Relaxed point defects in C2ON5 (P21/c)

Each is one defect in a periodic cell, named by the atoms that it adds and removes. Nearby atoms may have rearranged, and its site needn't be the most stable one. Unless it was free, the lattice is the bulk crystal's, which may come from another functional.

N in place of one C atom (C23N61O12, charge -1), loosely relaxed in r2SCAN+rVV10:
96
Lattice="9.6224 0 -0.0853 0 10.8091 0 -0.9864 0 11.5243" pbc="T T T"
N 7.768 2.978 -0.056
N 1.57 4.281 -0.002
C 9.119 10.615 0.239
C 8.888 3.522 0.332
C 9.065 7.118 0.272
N 6.848 3.18 0.949
N 7.078 6.688 0.986
N 7.254 9.986 0.987
O 9.179 0.014 1.55
O 9.028 7.612 1.546
O 8.793 4.089 1.571
N 4.119 8.881 1.607
N 3.928 5.378 1.668
N 3.845 1.727 1.78
C 7.492 3.825 1.891
C 7.758 7.302 1.922
N 7.88 10.364 2.014
N 3.178 9.208 2.145
N 2.858 2.047 2.237
N 2.944 5.64 2.17
N 1.736 2.473 2.6
N 1.822 6.019 2.553
N 2.098 9.672 2.562
N 7.095 4.329 3.085
N 7.424 7.679 3.178
N 6.932 1.421 3.451
N 6.005 3.91 3.539
N 6.256 7.422 3.523
N 5.994 0.725 3.612
N 5.068 0.011 3.747
C 1.334 2.026 3.827
C 1.447 5.587 3.789
C 1.662 9.191 3.757
N 5.242 7.249 3.998
N 5.034 3.732 4.1
O 0.399 9.556 4.107
O 0.096 2.439 4.211
O 0.187 5.928 4.164
N 2.241 8.421 4.642
N 1.925 1.265 4.71
N 2.09 4.904 4.697
C 0.26 8.947 5.317
C -0.025 1.837 5.429
C 0.121 5.393 5.419
N 7.57 9.707 5.606
N 1.316 8.269 5.662
N 1.03 1.147 5.759
N 1.215 4.779 5.761
N 7.434 6.12 5.756
N 7.406 2.804 5.949
C 8.661 9.093 5.956
C 8.418 2.01 6.127
C 8.55 5.548 6.097
N 6.68 9.551 6.657
N 6.57 5.965 6.823
N 6.521 2.565 6.989
O 8.579 8.511 7.2
O 8.291 1.241 7.26
N 3.481 10.8 7.311
O 8.514 5.018 7.358
N 3.51 7.122 7.426
N 3.337 3.517 7.507
C 7.315 8.849 7.554
C 7.084 1.644 7.723
C 7.243 5.306 7.727
N 2.502 10.521 7.813
N 2.516 6.889 7.92
N 2.329 3.294 7.979
N 1.393 10.114 8.215
N 1.184 2.965 8.341
N 1.383 6.539 8.302
N 6.92 8.402 8.785
N 6.665 1.037 8.872
N 6.886 4.864 8.962
N 5.776 8.739 9.135
N 5.566 1.436 9.305
N 5.718 5.111 9.307
C 0.999 10.602 9.423
C 0.999 7.015 9.52
C 0.817 3.416 9.575
N 4.766 8.971 9.599
N 4.588 1.695 9.819
N 4.695 5.264 9.776
O -0.25 10.248 9.814
O -0.263 6.682 9.894
O -0.434 3.062 9.966
N 1.625 0.536 10.299
N 1.635 7.732 10.406
N 1.458 4.135 10.455
C -0.327 0.027 11.051
C -0.339 7.258 11.132
C -0.506 3.645 11.206
N 0.755 0.68 11.362
N 6.952 6.576 11.437
N 6.992 10.117 11.358
N 0.751 7.886 11.464

N in place of one O atom (C24N61O11, charge +1), loosely relaxed in r2SCAN+rVV10:
96
Lattice="9.6224 0 -0.0853 0 10.8091 0 -0.9864 0 11.5243" pbc="T T T"
N 7.802 10.509 0.025
N 1.8 0.631 0.066
N 8.029 6.306 0.063
C 9.096 3.39 0.233
C 9.017 7.128 0.271
C 9.073 0.206 0.483
N 7.138 2.881 0.971
N 7.018 10.6 1.008
N 7.134 6.485 1.105
O 8.853 7.877 1.407
O 9.025 3.967 1.464
N 3.953 5.383 1.631
N 3.895 8.947 1.714
N 9.05 0.598 1.752
N 4.028 1.843 1.755
C 7.78 3.617 1.866
C 7.657 7.415 1.863
C 7.793 0.35 2.093
N 2.968 5.669 2.117
N 3.031 2.119 2.223
N 2.905 9.191 2.215
N 1.848 6.069 2.498
N 1.904 2.51 2.58
N 1.773 9.544 2.59
N 7.209 7.999 3.013
N 7.408 4.081 3.075
N 7.33 0.559 3.332
N 6.247 3.791 3.44
N 6.143 7.519 3.457
N 6.147 0.217 3.575
C 1.473 5.616 3.731
C 1.48 2.017 3.778
C 1.41 9.132 3.837
N 5.241 3.63 3.936
N 5.192 7.189 3.979
N 5.135 10.769 4.012
O 0.217 5.957 4.12
O 0.233 2.387 4.159
O 0.137 9.436 4.198
N 2.08 1.241 4.645
N 2.117 4.899 4.612
N 2.072 8.482 4.759
C 0.116 1.755 5.367
C 0.149 5.366 5.354
C 0.082 8.917 5.46
N 1.183 1.074 5.681
N 7.44 2.533 5.678
N 1.242 4.739 5.673
N 7.483 6.125 5.714
N 1.197 8.349 5.822
N 7.385 9.63 5.781
C 8.525 1.897 6.018
C 8.57 5.483 6.028
C 8.496 9.043 6.123
N 6.533 2.358 6.706
N 6.602 5.956 6.771
N 6.517 9.491 6.849
O 8.416 1.294 7.242
O 8.491 4.871 7.25
N 3.484 3.627 7.359
O 8.439 8.499 7.378
N 3.47 7.129 7.455
N 3.311 10.609 7.464
C 7.149 1.627 7.598
C 7.235 5.213 7.639
C 7.176 8.822 7.756
N 2.511 3.329 7.856
N 2.484 6.857 7.945
N 2.298 10.538 7.965
N 1.395 2.908 8.235
N 1.377 6.439 8.345
N 1.104 10.38 8.32
N 6.741 1.147 8.806
N 6.85 4.722 8.854
N 6.817 8.405 9.006
N 5.613 1.52 9.173
N 5.729 5.102 9.245
N 5.675 8.753 9.37
C 1.011 3.322 9.465
C 0.937 7.017 9.496
C 0.817 10.734 9.578
N 4.618 1.773 9.659
N 4.743 5.368 9.74
O -0.237 2.949 9.848
N 4.674 8.994 9.848
O -0.263 6.569 9.952
O -0.447 10.55 9.984
N 1.468 7.941 10.256
N 1.64 4.041 10.376
N 1.597 0.468 10.523
C -0.32 3.521 11.09
C -0.418 7.313 11.091
C -0.401 0.196 11.276
N 0.577 8.125 11.301
N 7.006 2.755 11.437
N 0.773 4.163 11.422

N in place of one O atom (C24N61O11, charge -1), loosely relaxed in r2SCAN+rVV10:
96
Lattice="9.6224 0 -0.0853 0 10.8091 0 -0.9864 0 11.5243" pbc="T T T"
N 7.921 6.565 -0.018
N 8.035 10.089 0.037
C 8.985 3.556 0.258
C 9.027 7.163 0.315
C 9.112 0.014 0.372
N 6.971 3.219 0.935
N 7.044 6.738 1.038
N 7.151 10.25 1.056
O 8.947 4.064 1.526
N 9.001 0.662 1.559
O 8.972 7.729 1.556
N 3.923 9.048 1.643
N 3.935 1.89 1.704
N 3.934 5.475 1.658
C 7.773 0.273 1.915
C 7.662 3.805 1.874
C 7.701 7.438 1.925
N 2.94 2.14 2.188
N 2.939 5.704 2.152
N 2.941 9.297 2.155
N 1.804 6.049 2.533
N 1.818 9.671 2.544
N 1.814 2.523 2.562
N 7.221 0.737 3.121
N 7.307 4.224 3.122
N 7.33 7.885 3.157
N 6.125 0.279 3.445
N 6.171 3.881 3.497
N 6.19 7.542 3.518
C 1.396 2.009 3.751
C 1.436 5.592 3.76
C 1.429 9.19 3.754
N 5.122 10.751 3.876
N 5.175 3.645 3.989
N 5.188 7.301 3.995
O 0.17 5.907 4.136
O 0.155 2.382 4.155
O 0.176 9.533 4.151
N 2.012 1.238 4.61
N 2.059 8.438 4.621
N 2.09 4.9 4.655
C 0.061 1.751 5.363
C 0.11 5.344 5.38
C 0.098 8.925 5.371
N 1.131 1.075 5.663
N 1.214 4.743 5.715
N 7.43 6.086 5.723
N 1.181 8.271 5.679
N 7.416 2.563 5.787
N 7.433 9.698 5.76
C 8.496 1.891 6.055
C 8.531 5.476 6.051
C 8.527 9.061 6.058
N 6.557 5.931 6.787
N 6.573 9.537 6.833
N 6.556 2.38 6.858
O 8.434 1.253 7.266
O 8.472 4.909 7.294
O 8.471 8.459 7.289
N 3.443 3.495 7.444
N 3.441 7.113 7.448
N 3.426 10.697 7.383
C 7.194 1.604 7.693
C 7.21 5.232 7.676
C 7.223 8.806 7.699
N 2.438 3.264 7.921
N 2.443 6.88 7.937
N 2.436 10.443 7.882
N 1.298 2.924 8.285
N 1.31 6.531 8.316
N 1.32 10.08 8.293
N 6.833 1.098 8.904
N 6.848 4.777 8.905
N 6.863 8.328 8.922
N 5.703 1.442 9.304
N 5.709 5.105 9.286
N 5.744 8.696 9.33
C 0.922 3.383 9.513
C 0.945 6.991 9.548
C 0.966 10.591 9.519
N 4.71 1.669 9.804
N 4.71 5.317 9.783
N 4.758 8.933 9.839
O -0.343 3.072 9.889
O -0.325 6.697 9.924
O -0.273 10.261 9.956
N 1.636 0.537 10.333
N 1.572 4.092 10.395
N 1.614 7.666 10.441
C -0.41 3.654 11.126
C -0.32 0.104 11.176
C -0.376 7.268 11.169
N 0.79 0.746 11.423
N 6.859 3.062 11.402
N 0.691 4.266 11.451
N 0.74 7.843 11.501

C in place of one N atom (C49N119O24, charge -1), relaxed in r2SCAN+rVV10:
192
Lattice="-8.636 0 -11.439 9.6224 -10.8091 -0.0853 -9.6224 -10.8091 0.0853" pbc="T T T"
N -0.701 -11.499 -11.453
N -10.329 -18.687 -11.364
N -10.267 -11.525 -11.401
N -10.342 -4.288 -11.386
N -10.322 -15.069 -11.349
C 0.392 -10.866 -11.143
C -9.206 -10.84 -11.077
C -9.27 -7.259 -11.09
C -9.24 -3.672 -11.073
C -9.234 -18.061 -11.049
C -9.226 -14.441 -11.039
N -11.172 -11.383 -10.387
N -1.575 -11.326 -10.393
N -11.274 -7.656 -10.411
N -1.582 -7.707 -10.391
N -11.199 -14.891 -10.294
N -11.214 -4.113 -10.324
O 0.326 -10.263 -9.917
O -9.33 -10.211 -9.87
O -9.3 -17.463 -9.821
N -4.69 -16.117 -9.772
O -9.291 -13.838 -9.814
N -4.687 -12.486 -9.783
O -9.332 -6.728 -9.831
N -4.705 -5.313 -9.771
O -9.3 -3.078 -9.842
N -14.311 -12.626 -9.748
N -14.328 -8.956 -9.681
N -4.719 -8.895 -9.745
C -0.937 -14.207 -9.534
C -10.606 -10.589 -9.468
C -0.931 -10.594 -9.523
C -10.612 -7.024 -9.479
C -0.936 -6.982 -9.517
C -10.554 -14.154 -9.425
N -5.689 -19.523 -9.258
N -5.685 -15.882 -9.28
N -5.681 -12.253 -9.287
N -5.721 -8.663 -9.266
N -5.702 -5.081 -9.281
N -15.267 -12.34 -9.213
N -6.821 -19.155 -8.868
N -6.819 -15.53 -8.902
N -6.811 -11.906 -8.898
N -6.857 -8.311 -8.897
N -6.839 -4.734 -8.905
N -6.749 -1.117 -8.88
N -1.302 -13.733 -8.31
N -11.03 -10.133 -8.311
N -1.304 -10.113 -8.305
N -1.307 -6.51 -8.294
N -10.92 -13.678 -8.206
N -10.979 -6.595 -8.24
N -2.436 -14.08 -7.927
C -12.211 -10.553 -7.92
N -2.437 -10.461 -7.922
N -12.109 -6.966 -7.863
N -2.445 -6.852 -7.918
N -12.062 -14.006 -7.832
C -7.194 -15.996 -7.679
C -7.178 -12.392 -7.678
C -7.246 -8.788 -7.681
C -7.209 -5.201 -7.68
C -7.132 -1.6 -7.67
C -7.2 -19.614 -7.645
N -3.478 -18.02 -7.454
N -13.255 -10.884 -7.498
N -3.432 -14.314 -7.436
O 1.233 -12.046 -7.369
N -3.434 -10.691 -7.428
O 1.153 -8.468 -7.361
N -3.443 -7.082 -7.43
N -3.441 -3.422 -7.434
O -8.456 -15.669 -7.299
O -8.431 -12.069 -7.275
O -8.497 -8.444 -7.293
O -8.469 -4.874 -7.293
N -6.549 -16.711 -6.795
N -6.521 -13.122 -6.816
N -6.61 -9.523 -6.807
N 3.051 -9.513 -6.83
N -6.561 -5.915 -6.798
N -6.529 -2.369 -6.801
C 1.13 -12.665 -6.153
C -8.526 -16.259 -6.066
C -8.488 -12.674 -6.051
C 1.069 -9.05 -6.126
C -8.58 -9.048 -6.071
C -8.533 -5.458 -6.058
N 2.2 -13.337 -5.842
N -7.492 -9.688 -5.752
N 2.16 -9.67 -5.786
N -7.43 -16.878 -5.741
N -1.208 -15.519 -5.702
N -7.388 -13.302 -5.749
N -1.169 -11.906 -5.716
N -1.233 -8.302 -5.688
N -7.435 -6.077 -5.737
N -1.206 -4.708 -5.718
N -10.764 -11.89 -5.577
N -10.845 -8.231 -5.573
C -0.109 -16.136 -5.381
C -0.074 -12.533 -5.4
C -0.136 -8.928 -5.375
C -0.108 -5.328 -5.398
C -9.684 -12.547 -5.284
C -9.772 -8.911 -5.301
N -2.048 -12.08 -4.658
N -2.082 -4.877 -4.661
N -2.087 -19.213 -4.591
N -2.079 -15.679 -4.638
N -2.109 -8.481 -4.628
N -11.636 -12.063 -4.519
O -0.146 -13.135 -4.172
O -0.175 -5.92 -4.166
O -0.167 -16.714 -4.142
O -9.753 -13.174 -4.063
N 4.468 -10.896 -4.089
O -9.84 -9.541 -4.085
O -0.202 -9.532 -4.149
N -5.199 -18.095 -4.003
N -5.18 -14.517 -4
N -5.21 -10.893 -4.032
N -5.213 -7.301 -4.016
N -5.19 -3.689 -3.994
C -1.456 -19.99 -3.753
C -1.426 -16.387 -3.755
C -1.404 -12.805 -3.783
C -1.461 -9.209 -3.758
C -1.436 -5.594 -3.781
C -1.38 -2.009 -3.75
N 3.435 -14.73 -3.588
N 3.469 -11.14 -3.604
N 3.425 -7.52 -3.602
N -6.18 -14.75 -3.516
N -6.204 -11.128 -3.535
N -6.209 -7.532 -3.523
N 2.302 -15.078 -3.205
N 2.341 -11.5 -3.218
N 2.288 -7.866 -3.229
N -7.317 -15.1 -3.144
N -7.333 -11.483 -3.147
N -7.342 -7.878 -3.137
N -1.775 -13.285 -2.563
N -1.805 -6.065 -2.558
N -1.829 -20.485 -2.537
N -1.789 -16.844 -2.524
N -1.83 -9.697 -2.541
N -1.765 -2.496 -2.535
N -2.903 -12.926 -2.173
N -2.963 -9.352 -2.154
N -2.94 -5.725 -2.176
N -2.9 -2.14 -2.163
N -2.955 -20.124 -2.144
N -2.926 -16.504 -2.145
C 1.936 -14.604 -1.979
C 1.963 -10.999 -2.001
C 1.914 -7.402 -2.003
C -7.697 -14.624 -1.925
C -7.704 -11.003 -1.926
C -7.706 -7.402 -1.913
N 5.722 -12.713 -1.767
N -3.924 -16.277 -1.654
N -3.897 -12.69 -1.679
N -3.961 -9.123 -1.663
N 5.676 -9.072 -1.732
N -3.936 -5.499 -1.681
O 0.66 -18.538 -1.602
O 0.673 -14.917 -1.592
O 0.706 -11.333 -1.609
O 0.651 -7.724 -1.627
O 0.668 -4.153 -1.623
O -8.956 -11.345 -1.526
N 2.568 -17.488 -1.128
N -7.06 -13.89 -1.053
N 2.593 -13.899 -1.1
N -7.062 -10.264 -1.062
N 2.604 -10.256 -1.148
N 2.559 -6.69 -1.119
C 0.601 -17.939 -0.373
C 0.613 -14.326 -0.358
C 0.628 -10.708 -0.385
C 0.579 -7.142 -0.391
C 0.595 -3.549 -0.396
C -9.021 -10.738 -0.3
N 1.699 -17.315 -0.065
N 1.725 -10.066 -0.084
N 1.676 -6.524 -0.062
N 1.683 -2.912 -0.082
N 1.719 -13.721 -0.04
N -7.931 -10.096 0.002
N -1.753 -7.809 -0.021
